Relaxed surfaces of Sr17Ti14O45 (Pmm2)

Miller indices refer to the conventional cell with roughly a = 32.2 Å, b = 3.9 Å, c = 7.8 Å. A slab's termination, or an adsorbate's site, needn't be the most stable one. Unless it was free, the lattice is the bulk crystal's, which may come from another functional.

A (302) slab (135 O, 51 Sr and 42 Ti atoms), relaxed in r2SCAN+U with the first 82 atoms held:
228
Lattice="3.9122 0 0 0 68.5787 0 0 0 26.3465" pbc="T T F"
O 0 17.617 11.208
O 0 51.956 11.301
Sr 1.956 0.038 11.44
O 0 11.575 11.391
Sr 0 41.071 11.373
Sr 1.956 34.307 11.453
O 0 45.612 11.473
Ti 0 28.175 11.602
O 1.956 28.16 11.585
Ti 0 62.458 11.596
O 1.956 62.461 11.585
O 0 38.676 11.708
Sr 1.956 21.99 11.768
Sr 1.956 56.281 11.762
Ti 0 15.809 11.947
O 1.956 15.789 11.929
Ti 0 50.088 11.937
O 1.956 50.108 11.925
O 0 4.408 12.04
Sr 1.956 9.898 11.984
O 0 32.58 12.062
O 0 66.724 12.108
O 0 26.32 12.239
Sr 1.956 43.987 12.241
O 0 60.625 12.269
O 0 20.116 12.433
O 0 54.47 12.413
O 1.956 41.487 12.516
O 0 48.239 12.485
O 1.956 2.534 12.608
Ti 0 2.601 12.593
Ti 0 36.912 12.608
O 1.956 36.892 12.581
O 0 13.982 12.695
Sr 1.956 30.668 12.763
Sr 1.956 64.956 12.773
Ti 0 24.495 12.934
O 1.956 24.491 12.924
Ti 0 58.786 12.94
O 1.956 58.779 12.921
Sr 1.956 18.326 13.104
Sr 1.956 52.608 13.098
O 0 0.669 13.159
Ti 0 12.099 13.319
O 1.956 12.096 13.285
O 0 35.068 13.34
Ti 0 46.395 13.293
O 1.956 46.456 13.261
O 0 28.802 13.435
O 0 63.154 13.409
O 0 22.649 13.575
O 0 56.946 13.607
O 0 16.544 13.731
Sr 1.956 4.787 13.843
O 0 10.169 13.762
O 0 50.693 13.789
Ti 0 33.188 13.942
O 1.956 33.191 13.914
Sr 1.956 39.395 13.912
Ti 0 67.479 13.927
O 1.956 67.455 13.93
O 0 44.656 14.031
Sr 1.956 26.996 14.1
Sr 1.956 61.291 14.104
Ti 0 20.819 14.278
O 1.956 20.82 14.256
Ti 0 55.109 14.27
O 1.956 55.1 14.263
Sr 1.956 14.665 14.435
O 0 37.657 14.367
Sr 1.956 48.978 14.433
O 0 3.122 14.467
O 0 31.328 14.537
O 0 65.639 14.64
O 0 25.159 14.759
O 0 59.448 14.757
O 0 53.243 14.881
Sr 0 8.118 15.045
O 0 19.003 14.974
O 0 12.659 15.146
Sr 1.956 35.663 15.112
O 0 47.2 15.064
Sr 0 5.153 7.336
O 1.956 27.084 7.54
O 1.956 61.388 7.541
O 0 44.386 7.779
O 1.956 14.827 7.931
Ti 0 26.691 7.927
Ti 0 60.98 7.923
O 0 9.541 7.973
Sr 1.956 32.826 8.033
O 1.956 49.064 7.965
Sr 1.956 67.143 8.061
Sr 1.956 43.134 8.159
Ti 0 14.378 8.316
O 0 24.985 8.337
O 0 59.269 8.313
O 0 65.443 8.344
O 0 3.161 8.436
O 1.956 5.848 8.374
Sr 1.956 20.41 8.383
O 0 31.068 8.358
Ti 0 48.688 8.376
Sr 1.956 54.72 8.387
O 1.956 1.05 8.531
O 1.956 35.312 8.559
O 0 37.408 8.56
O 0 18.826 8.727
O 0 53.104 8.743
Sr 1.956 8.274 8.804
O 0 12.764 8.842
O 1.956 22.968 8.822
O 1.956 57.266 8.825
Ti 0 1.415 8.941
Ti 0 35.693 8.916
O 0 47.128 9.092
Ti 0 23.18 9.213
Sr 1.956 29.472 9.164
Ti 0 57.482 9.209
Sr 1.956 63.766 9.151
O 0 33.545 9.337
O 0 67.918 9.425
Ti 0 10.553 9.451
Sr 1.956 16.973 9.528
O 0 27.436 9.541
Ti 0 44.943 9.539
Sr 1.956 51.331 9.54
O 1.956 10.784 9.613
O 0 61.704 9.55
O 0 21.334 9.716
O 1.956 45.083 9.661
O 0 55.628 9.702
O 0 15.281 9.892
O 0 49.714 9.853
O 0 43.142 10.073
Sr 1.956 37.864 10.216
Sr 1.956 3.957 10.299
O 1.956 31.807 10.257
Ti 0 31.859 10.278
Ti 0 66.13 10.305
O 1.956 66.108 10.258
O 0 8.97 10.499
Ti 0 19.415 10.647
O 1.956 19.492 10.601
Sr 1.956 25.737 10.614
O 1.956 53.792 10.603
Sr 1.956 60.025 10.617
O 0 1.82 10.657
O 0 35.949 10.709
Ti 0 53.732 10.657
O 0 64.213 10.743
Sr 1.956 13.076 10.836
O 0 29.94 10.81
O 0 23.85 10.854
Sr 1.956 47.36 10.879
O 0 58.153 10.856
O 0 5.827 15.136
O 1.956 29.541 15.245
O 1.956 63.809 15.243
Sr 1.956 1.478 15.263
Ti 0 29.535 15.453
O 0 40.185 15.504
Ti 0 63.817 15.462
O 1.956 17.094 15.552
O 1.956 51.335 15.569
Ti 0 17.274 15.693
Sr 1.956 23.582 15.66
O 0 33.836 15.71
Ti 0 51.577 15.696
Sr 1.956 57.87 15.654
O 0 68.274 15.669
O 0 27.679 15.805
Sr 1.956 45.203 15.75
O 0 61.945 15.769
O 0 21.539 16.014
O 0 55.754 16.034
O 1.956 4.012 16.164
Sr 1.956 10.852 16.202
O 1.956 38.252 16.164
O 1.956 8.516 16.252
O 0 15.246 16.305
Ti 0 38.161 16.446
Ti 0 3.9 16.478
O 0 49.499 16.481
O 1.956 60.268 16.547
O 1.956 25.988 16.555
O 0 36.359 16.808
Sr 1.956 66.234 16.763
Ti 0 13.262 16.887
Ti 0 25.937 16.927
Sr 1.956 31.947 16.853
Ti 0 47.498 16.884
Ti 0 60.227 16.909
O 0 2.154 17.013
O 1.956 13.594 17.183
Sr 1.956 19.795 17.242
O 0 30.074 17.175
Sr 1.956 40.372 17.241
O 0 45.731 17.18
O 1.956 47.758 17.226
O 0 64.306 17.191
Sr 1.956 6.227 17.318
O 0 24.073 17.28
Sr 1.956 54.094 17.33
O 0 58.348 17.256
Ti 0 0.165 17.497
O 1.956 0.301 17.53
O 0 11.624 17.522
O 0 17.609 17.485
Ti 0 34.452 17.493
O 1.956 34.592 17.507
O 0 51.957 17.469
Sr 1.956 16.02 17.754
Ti 0 22.174 17.825
O 1.956 22.24 17.802
Sr 1.956 28.272 17.757
Sr 1.956 50.282 17.775
Ti 0 56.471 17.822
O 1.956 56.527 17.786
Sr 1.956 62.56 17.766
O 0 5.052 17.867
O 0 39.189 17.947
O 0 67.106 18.118
O 0 32.852 18.21
O 0 26.914 18.383
O 0 61.194 18.37
O 0 20.522 18.512
O 0 54.845 18.581

A (211) slab (180 O, 68 Sr and 56 Ti atoms), relaxed in r2SCAN+U with the first 113 atoms held:
304
Lattice="8.7408 0 0 3.5021 32.9735 0 0 0 28.742" pbc="T T F"
Sr 4.376 24.321 11.945
O 8.628 4.366 12.028
O 5.243 12.346 12.028
Sr 7.864 16.356 12.002
O 10.52 20.352 11.992
Sr 2.613 8.348 12.051
Sr 6.247 0.332 12.171
Ti 5.245 14.259 12.444
O 9.6 14.261 12.436
O 3.482 18.234 12.404
O 6.103 22.291 12.389
Ti 10.483 22.284 12.393
O 8.725 26.426 12.391
O 1.736 2.354 12.538
O 4.352 6.231 12.482
Ti 8.732 6.236 12.488
O 6.974 10.221 12.453
Sr 7.252 30.719 12.569
O 10.379 24.176 12.75
Sr 4.348 27.906 12.709
Sr 7.867 20.167 12.831
O 3.299 0.105 12.85
Sr 6.114 4.174 12.938
O 8.769 8.159 12.924
Sr 2.614 12.167 12.88
O 5.243 16.172 12.858
O 6.114 26.134 13.229
Ti 10.494 26.127 13.232
O 1.733 5.988 13.326
O 4.354 10.062 13.315
Ti 8.74 10.063 13.323
O 6.975 14.075 13.29
Ti 5.239 18.081 13.27
O 9.597 18.078 13.264
O 3.484 22.162 13.258
Ti 3.517 2.002 13.374
O 7.859 2.087 13.378
O 8.708 11.982 13.723
Sr 2.614 15.982 13.709
O 5.181 20.005 13.659
Sr 7.865 23.973 13.657
O 10.582 27.962 13.676
O 3.568 3.934 13.82
Sr 6.116 7.98 13.765
Sr 0.846 0.246 13.863
O 3.487 25.795 14.049
O 4.351 13.89 14.144
O 6.974 17.929 14.126
Ti 5.25 21.905 14.106
O 9.604 21.89 14.095
O 5.223 1.724 14.187
Ti 3.499 5.87 14.204
O 7.853 5.888 14.2
O 1.731 9.916 14.178
Ti 8.734 13.888 14.15
Sr 2.613 19.801 14.538
O 3.43 7.784 14.585
Sr 6.113 11.791 14.591
O 8.708 15.8 14.552
O 5.319 23.826 14.559
Sr 7.998 27.787 14.553
Sr 0.874 3.825 14.655
O 10.582 32.768 14.72
O 7.465 30.232 14.811
O 6.973 21.643 14.932
O 9.61 25.69 14.923
Ti 3.488 9.696 15.03
O 7.846 9.702 15.025
O 1.731 13.704 15
O 4.354 17.717 14.977
Ti 8.74 17.712 14.984
Ti 5.268 25.769 14.955
O 2.612 1.643 15.071
Ti 6.992 1.648 15.077
O 5.222 5.765 15.065
O 5.05 27.712 15.265
O 6.877 3.624 15.447
O 3.492 11.604 15.446
Sr 6.113 15.614 15.421
O 8.769 19.61 15.411
Sr 2.625 23.579 15.364
Sr 0.862 7.605 15.469
Sr 7.998 32.563 15.59
O 10.472 17.492 15.823
O 4.352 21.548 15.808
Ti 8.732 21.542 15.811
O 6.974 25.684 15.81
O 2.601 5.489 15.9
Ti 6.981 5.493 15.906
O 5.223 9.479 15.872
Ti 3.494 13.517 15.863
O 7.849 13.518 15.855
O 8.726 1.611 15.957
Sr 5.501 29.976 15.988
Sr 11.338 27.163 16.128
Sr 6.116 19.424 16.25
O 8.628 23.433 16.168
O 7.018 7.417 16.343
Sr 9.604 11.424 16.299
O 3.492 15.43 16.277
O 5.05 32.336 16.269
Sr 4.363 3.432 16.356
O 4.363 25.392 16.648
O 8.723 5.245 16.745
O 2.603 9.32 16.734
Ti 6.989 9.321 16.742
O 5.224 13.333 16.709
Ti 3.488 17.338 16.689
O 7.846 17.335 16.682
O 10.474 21.42 16.677
Ti 8.743 25.384 16.651
Ti 1.766 1.26 16.793
O 6.108 1.344 16.797
O 6.191 10.308 7.231
O 2.68 18.35 7.179
O 7.894 26.383 7.197
O 1.13 2.091 7.369
Sr 6.29 21.214 7.948
Sr 9.778 13.179 7.988
Sr 4.551 5.138 8.065
O 1.969 5.181 8.112
O 7.21 13.201 8.149
O 3.755 21.233 8.117
Sr 11.673 29.438 8.06
O 4.553 27.451 8.239
O 11.135 31.69 8.237
Ti 7.047 11.336 8.316
O 2.774 11.355 8.323
Ti 3.555 19.361 8.264
O 8.007 19.381 8.278
O 10.48 23.102 8.345
Ti 8.715 27.451 8.276
O 8.275 29.237 8.348
O 6.277 3.226 8.367
Ti 1.815 3.327 8.378
O 5.261 15.139 8.404
O 8.746 7.084 8.465
Sr 7.979 1.08 8.607
Sr 9.72 17.273 8.635
Sr 6.229 25.201 8.629
Sr 4.482 9.241 8.675
O 5.269 18.931 8.831
O 10.516 27.303 8.814
O 8.767 10.932 8.894
O 7.747 22.977 8.944
O 3.502 2.987 9.041
O 5.986 6.935 9.01
O 2.512 14.915 8.968
Ti 3.332 23.012 9.001
Sr 8.986 31.523 8.965
Ti 1.602 6.956 9.105
Ti 6.845 14.981 9.066
O 3.577 24.925 9.233
O 1.951 8.828 9.398
O 7.191 16.861 9.366
Sr 4.265 13.052 9.494
Sr 9.507 21.046 9.45
Sr 7.752 5.018 9.57
Ti 3.57 26.826 9.646
Sr 6.08 28.711 9.586
O 5.172 0.809 9.685
O 8.786 14.754 9.718
Ti 7.081 18.764 9.715
O 5.284 22.886 9.685
Ti 5.376 2.665 9.836
O 3.529 6.671 9.785
Ti 1.854 10.755 9.765
O 2.605 18.998 9.802
O 7.869 26.891 9.83
O 0.85 3.03 9.915
O 6.092 10.975 9.853
Sr 4.385 16.702 10.24
Sr 9.615 24.683 10.189
Sr 7.891 8.681 10.283
O 6.894 20.716 10.296
O 5.292 4.675 10.423
O 1.701 12.68 10.364
O 3.583 28.77 10.366
Sr 2.69 1.011 10.553
Ti 1.737 14.674 10.605
Ti 6.985 22.678 10.589
Ti 5.244 6.652 10.654
O 2.753 22.556 10.704
O 5.261 26.565 10.669
O 1.007 6.528 10.814
O 3.494 10.609 10.808
O 6.251 14.532 10.762
O 8.746 18.647 10.754
O 6.99 2.476 10.862
O 1.765 16.591 11.047
O 5.233 8.58 11.101
O 7.076 24.59 11.118
O 0.199 0.6 11.228
Sr 4.462 20.543 11.231
Sr 9.888 28.587 11.238
Sr 2.752 4.564 11.349
Sr 7.977 12.531 11.271
O 9.146 30.963 11.294
O 3.555 14.471 11.518
O 6.065 18.393 11.527
O 8.789 22.412 11.453
O 11.328 26.398 11.456
O 7.046 6.531 11.581
O 9.559 10.37 11.584
Ti 10.469 18.479 11.619
Ti 7.015 26.493 11.617
O 4.315 2.429 11.705
Ti 8.717 2.41 11.653
Ti 5.221 10.455 11.657
O 6.799 28.448 11.93
Sr 9.636 15.26 17.104
Sr 6.161 23.268 17.116
O 8.781 27.23 17.069
Sr 4.402 7.247 17.168
O 3.297 19.258 17.189
Sr 11.198 32.356 17.162
O 6.816 11.236 17.255
Ti 7.049 13.154 17.432
O 7.8 21.145 17.441
Ti 3.538 21.207 17.39
O 1.609 3.173 17.512
Ti 1.799 5.142 17.491
O 2.574 13.139 17.5
O 5.185 17.154 17.528
O 10.467 25.122 17.461
O 3.424 1.093 17.583
O 6.123 5.151 17.61
O 8.67 9.165 17.625
Sr 7.684 3.039 17.895
Sr 4.187 11.005 17.886
Sr 9.403 19.069 17.88
Sr 6.205 27.05 17.894
O 8.72 31.989 17.962
O 1.559 6.85 18.121
O 6.914 14.887 18.092
O 3.442 22.946 18.075
O 7.845 24.901 18.281
O 5.675 29.561 18.286
O 6.027 8.937 18.424
O 8.636 12.859 18.434
O 2.593 16.875 18.35
O 5.072 20.865 18.405
O 0.838 0.644 18.5
O 3.423 4.974 18.474
Ti 5.215 0.976 18.622
Ti 1.733 8.989 18.65
Ti 6.95 17.054 18.611
Ti 3.479 25.176 18.555
O 3.279 27.131 18.719
O 5.116 2.864 18.816
Sr 4.341 14.977 18.823
O 6.9 18.884 18.816
Sr 6.213 31.909 18.788
Sr 7.836 6.955 18.942
O 1.756 10.858 18.883
Sr 9.541 22.989 18.953
O 3.461 8.543 19.254
O 5.18 24.894 19.291
O 6.906 0.654 19.441
Ti 1.628 12.769 19.442
O 8.681 16.763 19.393
Ti 6.765 20.857 19.44
Ti 5.129 4.706 19.515
O 11.579 31.262 19.519
O 1.592 14.703 19.642
O 6.753 22.734 19.593
Sr 9.594 26.426 19.582
Sr 4.071 29.154 19.791
Sr 2.736 2.588 19.873
O 5.226 6.633 19.854
Sr 4.515 18.536 19.946
Ti 0.043 0.109 20.042
Sr 8.075 10.568 19.986
O 3.63 12.774 19.995
O 6.025 16.448 20.031
Ti 1.839 16.586 19.969
O 8.731 20.738 19.976
O 11.303 24.648 19.984
Ti 7.078 24.868 19.988
O 4.247 0.418 20.076
O 7.113 4.366 20.13
O 9.608 8.416 20.106
Ti 5.36 8.533 20.068
O 7.149 26.698 20.123
Sr 9.339 31.528 20.155
O 10.578 18.671 20.331
Sr 2.665 6.516 20.43
Sr 7.894 14.544 20.378
Sr 4.385 22.699 20.376
O 1.072 4.641 20.654
O 6.333 12.639 20.683
O 4.777 10.319 20.806
O 8.542 24.451 20.847
O 8.874 2.047 20.854
O 4.153 4.361 20.924
O 6.852 8.568 20.948
O 9.473 12.453 20.909
O 5.832 20.474 20.879
O 2.482 21.331 20.946
O 4.857 32.331 20.888
O 3.204 16.494 21.025
Ti 8.422 3.737 21.126
Ti 4.768 12.029 21.111
Ti 9.982 20.162 21.055
